Relaxed surfaces of Ta5Ga3C (P63/mcm)

Miller indices refer to the conventional cell with roughly a = 7.7 Å, c = 5.2 Å. A slab's termination, or an adsorbate's site, needn't be the most stable one. Unless it was free, the lattice is the bulk crystal's, which may come from another functional.

A (10-10) slab (4 C, 12 Ga and 20 Ta atoms), relaxed in r2SCAN:
36
Lattice="5.3348 0 0 0 7.6675 0 0 0 26.9419" pbc="T T F"
Ga 1.334 2.301 7.366
Ga 4.001 5.366 7.366
Ta 0 0 7.948
Ta 2.667 0 7.948
Ta 4.001 2.914 8.644
Ta 1.334 4.754 8.644
Ga 4.001 0.71 10.147
Ta 1.334 2.039 10.15
C 0 3.834 10.144
C 2.667 3.834 10.144
Ta 4.001 5.629 10.15
Ga 1.334 6.958 10.147
Ta 4.001 2.938 11.707
Ta 1.334 4.729 11.707
Ta 0 0 12.36
Ta 2.667 0 12.36
Ga 1.334 2.273 12.851
Ga 4.001 5.395 12.851
Ga 4.001 1.561 14.091
Ga 1.334 6.107 14.091
Ta 0 3.834 14.582
Ta 2.667 3.834 14.582
Ta 1.334 0.895 15.235
Ta 4.001 6.772 15.235
C 0 0 16.798
C 2.667 0 16.798
Ta 4.001 1.795 16.792
Ga 1.334 3.124 16.795
Ga 4.001 4.543 16.795
Ta 1.334 5.873 16.792
Ta 1.334 0.92 18.298
Ta 4.001 6.748 18.298
Ta 0 3.834 18.994
Ta 2.667 3.834 18.994
Ga 4.001 1.533 19.576
Ga 1.334 6.135 19.576

A (0001) slab (8 C, 24 Ga and 40 Ta atoms), relaxed in r2SCAN:
72
Lattice="7.6675 0 0 0 13.2806 0 0 0 25.5697" pbc="T T F"
Ta 7.658 4.402 7.562
Ta 3.817 11.03 7.557
Ga 6.082 2.503 8.435
C 4.133 6.673 8.393
Ga 6.283 10.678 8.353
Ga 3.04 0.086 8.469
Ga 2.336 3.866 8.627
Ga 2.139 9.322 8.634
Ga 6.97 6.705 8.651
Ta 2.059 6.561 8.941
Ta 4.834 4.839 8.994
Ta 4.676 8.575 8.954
Ta 0.893 1.6 9.073
Ta 0.962 11.717 9.08
Ta 5.775 13.223 9.077
Ta 7.561 8.929 9.947
Ta 3.851 2.112 9.969
C 4.002 6.666 9.957
C 7.651 -0.001 10.139
Ta 7.613 4.367 10.099
Ta 3.846 11.15 10.118
Ga 0.702 6.654 11.338
Ga 1.596 2.708 11.45
Ta 2.93 5.079 11.407
Ta 5.66 6.631 11.449
Ta 2.944 8.196 11.424
Ga 4.557 0.016 11.533
Ta 6.782 1.559 11.509
Ga 5.376 3.884 11.499
Ga 5.389 9.388 11.494
Ga 1.572 10.548 11.468
Ta 6.782 11.733 11.529
Ta 1.815 13.277 11.52
C 3.801 6.629 12.7
Ta 0.012 8.826 12.723
Ta 3.805 2.197 12.79
Ta 0.029 4.443 12.78
Ta 3.822 11.095 12.846
C 0.033 0.012 12.87
Ta 2.019 6.644 14.05
Ga 6.944 6.625 14.036
Ta 4.719 8.188 14.041
Ta 5.841 0.009 14.121
Ga 6.125 2.756 14.071
Ga 2.237 3.932 14.12
Ta 4.72 5.082 14.061
Ga 2.262 9.373 14.102
Ga 6.113 10.533 14.075
Ta 0.89 11.725 14.146
Ta 0.903 1.561 14.163
Ga 3.131 13.267 14.232
C 3.85 6.641 15.431
Ta 3.888 2.273 15.47
Ta 7.655 8.771 15.452
Ta 7.65 4.529 15.601
Ta 3.94 10.992 15.622
C 7.499 13.255 15.613
Ta 2.941 5.04 16.497
Ta 5.727 6.698 16.493
Ta 2.872 8.204 16.49
Ta 1.775 0.079 16.629
Ta 6.668 1.801 16.575
Ta 6.825 11.345 16.616
Ga 1.498 2.774 16.943
Ga 1.695 10.598 16.935
Ga 4.531 13.215 16.918
Ga 5.419 4.137 17.135
Ga 0.794 6.554 17.101
Ga 5.218 9.242 17.217
C 7.368 13.248 17.176
Ta 3.843 2.238 18.008
Ta 0.017 8.891 18.013

A (11-22) slab (10 C, 30 Ga and 50 Ta atoms), relaxed in r2SCAN:
90
Lattice="9.3409 0 0 0 13.2806 0 0 0 25.031" pbc="T T F"
Ga 6.423 0 7.518
Ga 5.502 4.024 7.623
Ga 5.502 9.257 7.623
C 3.166 0 7.962
Ta 1.738 1.55 7.975
Ta 1.738 11.731 7.975
Ga 0.332 3.948 8.063
Ta 2.922 4.38 8.11
Ta 2.922 8.9 8.11
Ga 0.332 9.333 8.063
Ta 7.45 2.349 8.193
C 7.68 6.64 8.185
Ta 7.45 10.932 8.193
Ta 5.671 6.64 8.262
Ga 8.901 0 8.399
Ta 0.486 6.64 8.431
Ta 4.559 1.555 8.819
Ta 4.559 11.725 8.819
Ga 3.146 6.64 9.471
Ta 7.745 5.028 9.707
Ta 7.745 8.252 9.707
Ta 9.252 2.199 10.197
Ga 2.584 2.73 10.216
Ta 4.591 4.45 10.242
Ta 4.591 8.83 10.242
Ga 2.584 10.551 10.216
Ta 9.252 11.081 10.197
Ta 2.336 0 10.306
C 4.548 0 10.344
Ta 6.821 0 10.427
C 9.209 6.64 10.389
Ga 6.617 2.69 10.617
Ga 6.617 10.591 10.617
Ta 1.431 5.089 10.966
Ga 5.969 6.64 11.021
Ta 1.431 8.192 10.966
Ga 0.044 0 11.743
Ta 4.585 1.536 11.956
Ta 4.585 11.745 11.956
Ga 8.711 3.925 12.297
Ga 8.711 9.356 12.297
C 6.094 0 12.516
Ta 1.423 2.189 12.516
Ta 6.094 4.433 12.516
C 1.423 6.64 12.516
Ta 8.503 6.64 12.466
Ta 6.094 8.848 12.516
Ta 1.423 11.092 12.516
Ta 3.685 6.64 12.565
Ga 3.476 3.925 12.734
Ga 3.476 9.356 12.734
Ta 7.603 1.536 13.075
Ta 7.603 11.745 13.075
Ga 2.802 0 13.288
Ga 6.219 6.64 14.01
Ta 1.415 5.089 14.065
Ta 1.415 8.192 14.065
Ga 5.571 2.69 14.414
Ga 5.571 10.591 14.414
Ta 5.367 0 14.604
C 2.979 6.64 14.642
Ta 0.51 0 14.725
C 7.639 0 14.687
Ta 2.935 2.199 14.834
Ga 0.263 2.73 14.815
Ta 7.597 4.45 14.789
Ta 7.597 8.83 14.789
Ga 0.263 10.551 14.815
Ta 2.935 11.081 14.834
Ta 4.443 5.028 15.324
Ta 4.443 8.252 15.324
Ga 9.041 6.64 15.56
Ta 7.629 1.555 16.212
Ta 7.629 11.725 16.212
Ga 3.287 0 16.632
Ta 2.361 6.64 16.6
Ta 4.738 2.349 16.838
C 4.508 6.64 16.846
Ta 6.516 6.64 16.769
Ta 4.738 10.932 16.838
Ta 9.266 4.38 16.921
Ta 9.266 8.9 16.921
Ga 2.515 3.948 16.968
Ga 2.515 9.333 16.968
C 9.021 0 17.069
Ta 1.108 1.55 17.056
Ta 1.108 11.731 17.056
Ga 6.686 4.024 17.408
Ga 6.686 9.257 17.408
Ga 5.764 0 17.513

A (11-20) slab (6 C, 18 Ga and 30 Ta atoms), relaxed in r2SCAN:
54
Lattice="5.3348 0 0 0 13.2806 0 0 0 26.1628" pbc="T T F"
Ga 4.001 2.598 7.55
Ga 4.001 10.683 7.55
Ta 4.001 0 7.74
Ta 1.334 1.59 8.436
Ta 1.334 11.691 8.436
Ga 4.001 6.64 8.497
Ta 2.686 4.321 9.198
Ta 5.316 4.321 9.198
Ta 2.686 8.959 9.198
Ta 5.316 8.959 9.198
C 0.021 0 9.303
C 2.646 0 9.303
Ga 1.334 6.64 9.682
Ta 4.001 1.567 10.224
Ta 4.001 11.714 10.224
Ga 1.334 2.703 10.824
Ga 1.334 10.578 10.824
Ta 1.334 0 11.059
Ta 4.001 6.64 11.358
Ga 4.001 3.978 11.522
Ga 4.001 9.303 11.522
Ta 1.334 5.093 12.147
Ta 1.334 8.188 12.147
Ga 4.001 0 12.389
Ta 0 2.229 13.081
Ta 2.667 2.229 13.081
C 0 6.64 13.081
C 2.667 6.64 13.081
Ta 0 11.052 13.081
Ta 2.667 11.052 13.081
Ga 1.334 0 13.774
Ta 4.001 5.093 14.016
Ta 4.001 8.188 14.016
Ga 1.334 3.978 14.641
Ga 1.334 9.303 14.641
Ta 1.334 6.64 14.804
Ta 4.001 0 15.104
Ga 4.001 2.703 15.339
Ga 4.001 10.578 15.339
Ta 1.334 1.567 15.939
Ta 1.334 11.714 15.939
Ga 4.001 6.64 16.481
C 2.688 0 16.86
C 5.314 0 16.86
Ta 0.019 4.321 16.965
Ta 2.649 4.321 16.965
Ta 0.019 8.959 16.965
Ta 2.649 8.959 16.965
Ta 4.001 1.59 17.727
Ga 1.334 6.64 17.665
Ta 4.001 11.691 17.727
Ta 1.334 0 18.423
Ga 1.334 2.598 18.613
Ga 1.334 10.683 18.613

A (21-30) slab (10 C, 30 Ga and 50 Ta atoms), relaxed in r2SCAN:
90
Lattice="5.3348 0 0 0 20.2864 0 0 0 29.0224" pbc="T T F"
Ga 4.001 16.829 7.393
Ta 4.001 14.279 8.039
Ga 4.001 11.678 8.336
Ta 1.334 15.925 8.438
Ta 0.004 18.838 8.699
Ta 2.664 18.838 8.699
Ga 1.334 0.915 8.859
Ta 1.334 12.821 9.024
C 0.02 14.534 9.589
C 2.647 14.534 9.589
Ga 4.001 3.71 9.813
Ga 4.001 7.856 10.005
Ta 4.001 16.229 10.193
Ta 4.001 1.041 10.267
Ta 2.686 10.266 10.27
Ta 5.316 10.266 10.27
Ga 1.334 17.463 10.559
Ta 1.334 2.82 10.835
Ta 4.001 13.161 10.774
Ga 4.001 18.799 11.01
Ta 2.685 5.686 11.086
Ta 5.317 5.686 11.086
Ga 1.334 8.063 11.164
Ta 1.334 14.856 11.318
Ta 1.334 20.043 11.404
Ga 1.334 12.154 11.582
C 0 1.445 11.972
C 2.668 1.445 11.972
Ga 4.001 11.032 12.496
Ta 4.001 3.139 12.559
Ga 4.001 15.082 12.628
Ta 4.001 8.38 12.815
Ta 0 17.389 12.867
Ta 2.667 17.389 12.867
Ga 1.334 4.398 12.982
Ta 4.001 0.089 13.184
Ta 1.334 10.05 13.323
Ga 4.001 5.769 13.435
Ta 1.334 1.786 13.723
Ta 0 13.031 13.723
Ta 2.668 13.031 13.723
Ta 1.334 6.994 13.87
Ga 1.334 15.341 14.003
Ga 1.334 19.386 14.026
C 0 8.694 14.511
C 2.667 8.694 14.511
Ga 4.001 2.047 15.019
Ga 4.001 18.289 14.997
Ta 4.001 10.394 15.152
Ta 0 4.357 15.299
Ta 2.667 4.357 15.299
Ta 4.001 15.602 15.299
Ga 1.334 11.62 15.588
Ta 4.001 7.338 15.699
Ta 1.334 17.3 15.839
Ga 4.001 12.991 16.04
Ta 0 -0.001 16.156
Ta 2.667 -0.001 16.156
Ta 1.334 9.008 16.207
Ga 1.334 2.306 16.394
Ga 1.334 6.357 16.526
Ta 1.334 14.249 16.463
C 0 15.943 17.05
C 2.667 15.943 17.05
Ga 4.001 5.234 17.441
Ta 4.001 17.632 17.618
Ta 4.001 2.533 17.705
Ga 4.001 9.325 17.858
Ta 0.018 11.703 17.936
Ta 2.65 11.703 17.936
Ga 1.334 18.875 18.012
Ta 1.334 4.227 18.249
Ta 4.001 14.568 18.187
Ga 4.001 20.211 18.463
Ta 1.334 1.16 18.83
Ta 0.019 7.123 18.753
Ta 2.648 7.123 18.753
Ta 1.334 16.347 18.756
Ga 1.334 9.532 19.017
Ga 1.334 13.678 19.21
C 2.688 2.854 19.434
C 5.315 2.854 19.434
Ta 4.001 4.567 19.998
Ga 4.001 16.473 20.163
Ta 2.671 18.837 20.323
Ta 5.331 18.837 20.323
Ta 4.001 1.463 20.585
Ga 1.334 5.71 20.686
Ta 1.334 3.109 20.984
Ga 1.334 0.559 21.63
